Relaxed crystal structures

Fe6Al2B (P-62m), relaxed in r2SCAN:
{"group": "P-62m", "cell": {"a": 6.435, "c": 2.892}, "sites": [["Fe", "3f", 0.2391, 0, 0], ["Fe", "3g", 0.6386, 0, 0.5], ["Al", "2c", "1/3", "2/3", 0], ["B", "1b", 0, 0, 0.5]]}
